Relaxed structures from a DFT study of the ligand transfer F* + Si(CH3)4 → CH3* + SiF(CH3)3, which hands CH3 to a top Sc atom (originally bonded to 5 F) on ScF3(100) at its fivefold site

They can include metastable forms and reference structures, such as a clean host or a free molecule. Learned potentials proposed many of the starting structures, and made any amorphous part.

A slab (C4F90H12Sc30Si), relaxed in r2SCAN+rVV10 with the first 35 atoms held:
137
Lattice="12.7155 0 0 0 12.7155 0 0 0 30" pbc="T T F"
F 8.837 1.39 6.002
F 1.21 3.934 6.002
F 6.298 6.477 6
F 11.379 9.02 6.001
F 3.749 11.561 6.002
Sc 8.912 1.263 7.825
Sc 1.282 3.806 7.824
Sc 6.368 6.349 7.822
Sc 11.455 8.892 7.823
Sc 3.825 11.435 7.824
F 10.866 0.598 7.906
F 0.639 1.844 7.917
F 3.237 3.141 7.907
F 5.725 4.387 7.915
F 8.323 5.684 7.906
F 10.812 6.931 7.918
F 0.694 8.227 7.902
F 3.183 9.474 7.919
F 5.78 10.771 7.904
F 8.268 12.017 7.918
F 4.487 0.663 8.087
F 6.963 1.904 8.101
F 9.573 3.205 8.089
F 12.049 4.447 8.099
F 1.943 5.748 8.091
F 4.419 6.989 8.096
F 7.029 8.292 8.088
F 9.506 9.533 8.1
F 12.117 10.835 8.087
F 1.877 12.076 8.102
Sc 0.005 0.001 8.293
Sc 5.091 2.544 8.293
Sc 10.177 5.087 8.293
Sc 2.548 7.63 8.292
Sc 7.634 10.173 8.293
F 8.976 1.145 9.998
F 1.338 3.689 9.972
F 6.423 6.213 9.97
F 11.526 8.78 9.972
F 3.915 11.31 9.97
F 12.62 0.151 10.204
F 5.02 2.692 10.207
F 10.102 5.226 10.207
F 2.471 7.774 10.207
F 7.542 10.338 10.204
Sc 1.283 3.805 11.924
Sc 6.368 6.349 11.922
F 6.995 8.264 11.923
Sc 11.451 8.89 11.924
Sc 3.823 11.437 11.921
F 1.909 12.07 11.908
F 4.461 0.635 11.994
Sc 8.913 1.258 11.971
F 6.989 1.895 11.994
F 9.554 3.181 11.997
F 12.084 4.442 11.998
F 1.913 5.725 11.989
F 4.449 6.98 11.995
F 9.534 9.526 11.971
F 12.088 10.804 11.997
F 10.822 0.622 12.247
F 0.654 1.905 12.213
F 3.182 3.178 12.183
F 5.739 4.452 12.228
F 8.267 5.72 12.215
F 10.824 6.991 12.183
F 0.637 8.265 12.219
F 3.196 9.535 12.208
F 5.718 10.806 12.246
F 8.28 12.063 12.239
Sc 5.098 2.535 12.267
Sc 10.183 5.075 12.268
Sc 2.551 7.621 12.267
Sc 7.633 10.155 12.255
Sc 0.018 12.702 12.256
F 8.817 1.449 14
F 1.237 3.961 13.992
F 6.311 6.555 13.991
F 11.348 9.022 13.996
F 3.667 11.616 13.985
F 5.086 2.436 14.224
F 10.278 5.014 14.224
F 2.613 7.504 14.223
F 7.674 9.883 14.197
F 0.215 12.516 14.199
F 10.824 0.583 15.813
F 8.29 12.041 15.809
Sc 1.288 3.814 15.905
Sc 6.37 6.372 15.902
Sc 11.439 8.892 15.91
Sc 3.799 11.456 15.894
Sc 8.923 1.232 15.955
F 5.666 10.783 16.039
F 0.693 1.92 16.053
F 5.755 4.494 16.103
F 8.242 5.729 16.089
F 0.598 8.256 16.094
F 3.193 9.574 16.096
F 7.034 1.854 16.174
F 9.572 3.111 16.184
F 3.149 3.18 16.193
F 10.848 7.016 16.179
F 4.446 0.573 16.294
F 12.155 4.407 16.315
F 1.917 5.662 16.28
F 4.511 6.97 16.276
F 9.582 9.489 16.308
Sc 7.629 10.169 16.3
F 12.088 10.732 16.302
Sc 0.002 12.703 16.304
Sc 5.116 2.534 16.362
Sc 10.184 5.054 16.363
Sc 2.552 7.624 16.362
F 6.992 8.202 16.394
F 1.962 12.043 16.391
H 8.44 0.126 18.049
F 12.41 0.247 18.108
H 10.079 0.95 18.061
F 7.596 10.575 18.103
F 5.169 2.63 18.194
F 10.056 5.09 18.193
F 2.49 7.758 18.188
C 9.067 0.915 18.481
H 8.576 1.892 18.469
H 9.535 10.684 19.683
H 11.127 11.478 19.699
C 10.166 11.402 20.212
Si 9.334 0.352 20.284
H 11.388 1.684 20.587
H 7.043 12.206 20.567
C 7.655 0.235 21.083
H 7.124 1.189 21.054
C 10.426 1.622 21.101
H 9.972 2.615 21.088
H 10.35 11.012 21.216
H 10.623 1.359 22.143
H 7.738 12.646 22.128

A slab (C4F90H12Sc30Si), relaxed in r2SCAN+rVV10 with the first 35 atoms held:
137
Lattice="12.7155 0 0 0 12.7155 0 0 0 30" pbc="T T F"
F 8.837 1.39 6.002
F 1.21 3.934 6.002
F 6.298 6.477 6
F 11.379 9.02 6.001
F 3.749 11.561 6.002
Sc 8.912 1.263 7.825
Sc 1.282 3.806 7.824
Sc 6.368 6.349 7.822
Sc 11.455 8.892 7.823
Sc 3.825 11.435 7.824
F 10.866 0.598 7.906
F 0.639 1.844 7.917
F 3.237 3.141 7.907
F 5.725 4.387 7.915
F 8.323 5.684 7.906
F 10.812 6.931 7.918
F 0.694 8.227 7.902
F 3.183 9.474 7.919
F 5.78 10.771 7.904
F 8.268 12.017 7.918
F 4.487 0.663 8.087
F 6.963 1.904 8.101
F 9.573 3.205 8.089
F 12.049 4.447 8.099
F 1.943 5.748 8.091
F 4.419 6.989 8.096
F 7.029 8.292 8.088
F 9.506 9.533 8.1
F 12.117 10.835 8.087
F 1.877 12.076 8.102
Sc 0.005 0.001 8.293
Sc 5.091 2.544 8.293
Sc 10.177 5.087 8.293
Sc 2.548 7.63 8.292
Sc 7.634 10.173 8.293
F 8.985 1.178 9.992
F 1.338 3.704 9.974
F 6.431 6.232 9.973
F 11.536 8.817 9.971
F 3.912 11.32 9.973
F 12.622 0.122 10.208
F 5.018 2.682 10.207
F 10.088 5.18 10.208
F 2.467 7.766 10.208
F 7.537 10.298 10.206
Sc 1.285 3.81 11.927
Sc 6.369 6.352 11.925
Sc 11.453 8.896 11.924
Sc 3.826 11.441 11.924
F 1.91 12.07 11.923
F 4.463 0.639 12.012
Sc 8.915 1.262 11.964
F 6.992 1.908 11.995
F 12.085 4.439 12.012
F 1.909 5.729 12.014
F 4.45 6.985 11.989
F 6.999 8.266 11.98
F 9.537 9.531 11.989
F 9.554 3.184 12.081
F 10.829 6.993 12.092
F 12.085 10.808 12.062
F 10.827 0.634 12.236
F 0.659 1.908 12.188
F 3.185 3.185 12.177
F 5.74 4.456 12.208
F 8.268 5.724 12.216
F 0.641 8.275 12.22
F 3.199 9.539 12.2
F 5.72 10.811 12.241
F 8.282 12.064 12.165
Sc 5.099 2.541 12.27
Sc 10.186 5.088 12.267
Sc 2.553 7.627 12.269
Sc 7.636 10.163 12.267
Sc 0.021 12.71 12.265
F 8.787 1.324 13.99
F 1.245 3.917 14.003
F 6.292 6.517 13.995
F 11.325 8.92 14
F 3.678 11.601 13.992
F 5.076 2.476 14.229
F 10.323 5.173 14.22
F 2.625 7.515 14.225
F 7.682 9.995 14.221
F 0.226 12.581 14.212
F 10.833 0.612 15.84
Sc 8.935 1.265 15.95
F 9.595 3.161 15.938
Sc 1.294 3.817 15.919
Sc 6.37 6.382 15.909
Sc 11.438 8.886 15.917
Sc 3.803 11.463 15.904
F 8.3 12.083 15.997
F 7.048 1.908 16.136
F 8.248 5.755 16.098
F 0.599 8.248 16.084
F 3.193 9.581 16.103
F 5.669 10.806 16.099
F 0.692 1.934 16.152
F 3.156 3.193 16.233
F 5.754 4.509 16.159
F 12.102 10.729 16.234
F 4.45 0.588 16.266
F 12.162 4.438 16.302
Sc 10.189 5.067 16.342
F 1.925 5.667 16.274
F 4.514 6.985 16.289
F 10.844 7.033 16.336
F 6.994 8.216 16.349
F 9.59 9.506 16.294
Sc 0.003 12.705 16.325
Sc 5.125 2.544 16.37
Sc 2.554 7.632 16.363
Sc 7.634 10.186 16.355
F 1.968 12.054 16.41
F 12.364 0.134 18.132
H 9.964 0.746 18.119
H 9.057 2.331 18.118
F 5.217 2.557 18.205
F 9.986 4.829 18.16
F 2.472 7.76 18.189
F 7.598 10.431 18.176
H 8.146 0.759 18.289
C 9.083 1.295 18.473
H 11.76 1.718 20.187
H 10.936 3.288 20.155
Si 9.312 1.444 20.359
C 10.945 2.301 20.623
H 7.932 3.475 20.598
H 10.148 11.853 20.639
H 6.926 2.033 20.737
H 8.392 11.898 20.807
C 7.893 2.463 21.007
C 9.315 12.429 21.049
H 11.155 2.435 21.687
H 7.935 2.544 22.095
H 9.423 12.439 22.136

A slab (C4F90H12Sc30Si), relaxed in r2SCAN+rVV10 with the first 35 atoms held:
137
Lattice="12.7155 0 0 0 12.7155 0 0 0 30" pbc="T T F"
F 8.837 1.39 6.002
F 1.21 3.934 6.002
F 6.298 6.477 6
F 11.379 9.02 6.001
F 3.749 11.561 6.002
Sc 8.912 1.263 7.825
Sc 1.282 3.806 7.824
Sc 6.368 6.349 7.822
Sc 11.455 8.892 7.823
Sc 3.825 11.435 7.824
F 10.866 0.598 7.906
F 0.639 1.844 7.917
F 3.237 3.141 7.907
F 5.725 4.387 7.915
F 8.323 5.684 7.906
F 10.812 6.931 7.918
F 0.694 8.227 7.902
F 3.183 9.474 7.919
F 5.78 10.771 7.904
F 8.268 12.017 7.918
F 4.487 0.663 8.087
F 6.963 1.904 8.101
F 9.573 3.205 8.089
F 12.049 4.447 8.099
F 1.943 5.748 8.091
F 4.419 6.989 8.096
F 7.029 8.292 8.088
F 9.506 9.533 8.1
F 12.117 10.835 8.087
F 1.877 12.076 8.102
Sc 0.005 0.001 8.293
Sc 5.091 2.544 8.293
Sc 10.177 5.087 8.293
Sc 2.548 7.63 8.292
Sc 7.634 10.173 8.293
F 8.964 1.182 9.992
F 1.316 3.708 9.973
F 6.421 6.234 9.973
F 11.528 8.814 9.971
F 3.899 11.323 9.973
F 12.648 0.118 10.209
F 5.046 2.675 10.207
F 10.104 5.181 10.209
F 2.473 7.762 10.209
F 7.545 10.295 10.207
Sc 1.278 3.809 11.927
Sc 6.363 6.352 11.927
Sc 11.449 8.896 11.925
Sc 3.822 11.439 11.925
F 4.435 0.646 12.007
Sc 8.911 1.262 11.965
F 12.071 4.413 12.047
F 1.874 5.738 12.013
F 4.436 6.957 12.006
F 6.968 8.273 11.985
F 9.525 9.505 12.003
F 1.9 12.045 11.964
F 6.981 1.882 12.052
F 3.189 3.212 12.125
F 9.519 3.195 12.076
F 10.85 6.985 12.106
F 12.059 10.815 12.056
F 10.833 0.658 12.191
F 0.679 1.899 12.196
F 5.76 4.446 12.211
F 8.272 5.75 12.197
F 0.645 8.299 12.212
F 3.218 9.528 12.198
F 5.725 10.831 12.223
F 8.298 12.057 12.167
Sc 5.089 2.541 12.267
Sc 10.178 5.089 12.271
Sc 2.547 7.626 12.271
Sc 7.631 10.163 12.269
Sc 0.014 12.71 12.273
F 8.868 1.302 13.995
F 1.292 3.904 14.004
F 6.309 6.506 14
F 11.34 8.931 14.001
F 3.707 11.586 13.994
F 4.984 2.496 14.223
F 10.274 5.172 14.227
F 2.609 7.517 14.227
F 7.654 10.006 14.224
F 0.148 12.592 14.227
Sc 1.286 3.816 15.922
Sc 6.357 6.382 15.915
Sc 11.43 8.892 15.919
Sc 3.794 11.46 15.908
F 10.804 0.627 15.972
Sc 8.908 1.271 15.96
F 7.008 1.912 15.997
F 9.547 3.173 15.969
F 8.266 12.092 16.005
F 0.678 1.937 16.147
F 5.731 4.511 16.149
F 0.591 8.257 16.095
F 3.187 9.578 16.107
F 5.658 10.813 16.145
F 8.231 5.761 16.161
F 4.422 0.594 16.266
F 3.14 3.197 16.303
F 12.147 4.438 16.257
F 1.909 5.669 16.277
F 4.5 6.981 16.286
F 10.834 7.037 16.333
F 6.97 8.223 16.344
F 9.573 9.505 16.264
F 12.075 10.735 16.266
Sc 5.105 2.545 16.351
Sc 10.176 5.072 16.353
Sc 2.542 7.632 16.368
Sc 7.623 10.187 16.36
F 1.953 12.047 16.371
Sc 12.706 12.709 16.36
H 9.495 2.167 18.137
F 12.484 0.124 18.18
H 7.873 1.328 18.151
F 5.345 2.512 18.179
F 10.062 4.821 18.176
F 2.47 7.751 18.195
F 7.645 10.404 18.186
H 9.407 0.355 18.302
C 8.913 1.311 18.498
H 6.952 3.201 20.176
H 8.526 4.015 20.165
Si 8.795 1.572 20.385
H 11.105 2.414 20.628
C 7.948 3.212 20.628
H 6.776 0.173 20.67
H 11.066 0.662 20.813
H 8.232 11.911 20.843
C 7.789 0.165 21.078
C 10.535 1.585 21.052
H 7.834 3.445 21.689
H 10.534 1.703 22.138
H 7.708 0.244 22.165

A slab (CF89H3Sc30), relaxed in r2SCAN+rVV10 with the first 35 atoms held:
123
Lattice="12.7155 0 0 0 12.7155 0 0 0 30" pbc="T T F"
F 8.837 1.39 6.002
F 1.21 3.934 6.002
F 6.298 6.477 6
F 11.379 9.02 6.001
F 3.749 11.561 6.002
Sc 8.912 1.263 7.825
Sc 1.282 3.806 7.824
Sc 6.368 6.349 7.822
Sc 11.455 8.892 7.823
Sc 3.825 11.435 7.824
F 10.866 0.598 7.906
F 0.639 1.844 7.917
F 3.237 3.141 7.907
F 5.725 4.387 7.915
F 8.323 5.684 7.906
F 10.812 6.931 7.918
F 0.694 8.227 7.902
F 3.183 9.474 7.919
F 5.78 10.771 7.904
F 8.268 12.017 7.918
F 4.487 0.663 8.087
F 6.963 1.904 8.101
F 9.573 3.205 8.089
F 12.049 4.447 8.099
F 1.943 5.748 8.091
F 4.419 6.989 8.096
F 7.029 8.292 8.088
F 9.506 9.533 8.1
F 12.117 10.835 8.087
F 1.877 12.076 8.102
Sc 0.005 0.001 8.293
Sc 5.091 2.544 8.293
Sc 10.177 5.087 8.293
Sc 2.548 7.63 8.292
Sc 7.634 10.173 8.293
F 8.966 1.168 10.021
F 1.341 3.707 9.976
F 6.425 6.22 9.979
F 11.518 8.797 9.982
F 3.905 11.309 9.968
F 12.636 0.111 10.207
F 4.989 2.702 10.204
F 10.058 5.301 10.185
F 2.49 7.745 10.212
F 7.569 10.311 10.209
Sc 1.284 3.807 11.929
F 12.074 4.458 11.95
Sc 6.366 6.35 11.93
F 7 8.255 11.941
Sc 11.45 8.896 11.936
Sc 3.821 11.439 11.92
F 1.908 12.062 11.922
F 4.445 0.64 11.989
Sc 8.91 1.262 12.044
F 6.976 1.903 11.994
F 9.569 3.209 11.953
F 1.91 5.724 12.023
F 9.539 9.521 12.021
F 4.455 6.982 12.057
F 12.089 10.794 12.083
F 10.834 0.62 12.223
F 0.652 1.914 12.19
F 3.17 3.195 12.215
F 5.734 4.458 12.213
Sc 10.178 5.08 12.165
F 8.275 5.714 12.226
F 10.824 6.985 12.151
F 0.635 8.261 12.2
F 3.191 9.531 12.201
F 5.716 10.8 12.216
Sc 5.096 2.535 12.263
Sc 2.548 7.625 12.277
Sc 7.629 10.159 12.276
F 8.274 12.058 12.265
Sc 0.019 12.708 12.274
F 8.879 1.537 13.999
F 1.098 3.967 14.008
F 6.398 6.498 14.015
F 11.355 8.867 14.028
F 3.703 11.585 13.984
F 5.064 2.461 14.21
F 10.315 5.103 14.188
F 2.563 7.509 14.236
F 7.628 9.872 14.211
F 0.244 12.587 14.209
F 10.851 0.619 15.839
Sc 1.281 3.817 15.915
Sc 6.362 6.369 15.927
Sc 11.427 8.893 15.945
Sc 3.785 11.456 15.901
F 8.268 12.016 15.867
F 3.135 3.215 16.052
F 5.803 4.491 16.119
Sc 10.195 5.063 16.114
F 3.16 9.565 16.102
F 5.639 10.767 16.11
Sc 8.918 1.199 16.174
F 6.997 1.893 16.152
F 0.646 1.972 16.166
F 4.499 6.946 16.229
F 0.564 8.21 16.169
F 12.072 10.718 16.228
Sc 12.69 0.001 16.339
F 4.426 0.577 16.27
Sc 5.115 2.525 16.346
F 9.573 3.249 16.258
F 1.867 5.668 16.3
F 8.305 5.746 16.286
F 9.566 9.434 16.277
Sc 7.612 10.18 16.342
F 1.951 12.047 16.338
F 12.094 4.471 16.414
F 10.821 6.973 16.401
Sc 2.542 7.627 16.374
F 6.991 8.176 16.371
F 12.58 0.085 18.163
F 4.953 2.713 18.161
F 2.534 7.711 18.202
F 7.599 10.324 18.166
C 9.1 1.126 18.336
H 8.803 0.143 18.722
H 10.128 1.305 18.674
H 8.45 1.867 18.816
